Relaxed surfaces of Mo3TiN (P4/nmm)

Miller indices refer to the conventional cell with roughly a = 3.1 Å, c = 14.2 Å. A slab's termination, or an adsorbate's site, needn't be the most stable one. Unless it was free, the lattice is the bulk crystal's, which may come from another functional.

A (001) slab (6 Mo, 2 N and 2 Ti atoms), relaxed in r2SCAN:
10
Lattice="3.0943 0 0 0 3.0943 0 0 0 26.6907" pbc="T T F"
N 0.774 0.774 7.34
Ti 2.321 2.321 7.609
Mo 0.774 0.774 9.437
Mo 2.321 2.321 10.919
Mo 0.774 0.774 12.566
Mo 2.321 2.321 14.125
Mo 0.774 0.774 15.771
Mo 2.321 2.321 17.254
Ti 0.774 0.774 19.082
N 2.321 2.321 19.351
